Relaxed structures: P63mc ZnO(10-10) on P63/mmc GaS(0001)

2 cells of ZnO(10-10) on 3 of GaS(0001), with [1-213] along [1-100]; the film is strained by +3.2% and −4.1% in the plane and +0.8% along its normal. The learned potential PET-MAD placed the film on the substrate, for up to three pairs of terminations. DFT then relaxed up to 6 Å on each side of the interface, with the rest of the substrate held and the rest of the film rigid, and the same atoms of each slab alone.

The strained slab of P63mc ZnO(10-10) alone (32 O and 32 Zn atoms), relaxed in r2SCAN+rVV10:
64
Lattice="0 6.198 0 -5.3676 -3.099 0 0 0 34.56" pbc="T T F"
O -4.412 -2.389 6.937
O -1.727 2.259 6.937
Zn -3.514 -0.84 7.292
Zn -0.829 3.808 7.292
Zn -0.733 0.882 7.794
Zn -3.417 2.432 7.793
O -1.713 -0.818 7.933
O -4.396 0.731 7.934
O -0.371 1.503 9.72
O -3.056 3.053 9.72
Zn -4.762 0.099 9.814
Zn -2.078 4.747 9.813
O -3.049 -0.034 10.74
Zn -2.059 1.68 10.698
Zn -4.743 3.23 10.699
O -0.366 4.615 10.74
O -4.399 -2.375 12.553
Zn -3.409 -0.664 12.562
O -1.715 2.273 12.553
Zn -0.726 3.984 12.562
O -1.714 -0.826 13.547
O -4.398 0.723 13.547
Zn -0.725 0.885 13.538
Zn -3.409 2.435 13.538
Zn -4.751 0.111 15.382
O -0.373 1.499 15.373
O -3.057 3.048 15.373
Zn -2.067 4.759 15.382
O -3.056 -0.051 16.367
Zn -2.067 1.66 16.358
Zn -4.751 3.209 16.358
O -0.373 4.597 16.367
O -4.399 -2.375 18.194
Zn -3.409 -0.664 18.202
O -1.715 2.273 18.194
Zn -0.726 3.984 18.202
O -1.714 -0.826 19.188
O -4.398 0.723 19.188
Zn -0.725 0.885 19.179
Zn -3.409 2.435 19.179
Zn -4.751 0.111 21.023
O -0.373 1.499 21.014
O -3.057 3.048 21.014
Zn -2.067 4.759 21.023
O -3.056 -0.051 22.008
Zn -2.067 1.66 21.999
Zn -4.751 3.209 21.999
O -0.373 4.597 22.008
O -4.391 -2.357 23.823
O -1.707 2.291 23.823
Zn -3.401 -0.644 23.863
Zn -0.717 4.004 23.863
Zn -0.735 0.874 24.748
Zn -3.419 2.423 24.748
O -1.713 -0.82 24.84
O -4.397 0.729 24.84
O -0.371 1.507 26.628
O -3.055 3.056 26.628
Zn -4.76 0.108 26.767
Zn -2.076 4.756 26.767
Zn -2.173 1.484 27.269
Zn -4.856 3.033 27.269
O -3.071 -0.065 27.623
O -0.387 4.583 27.623
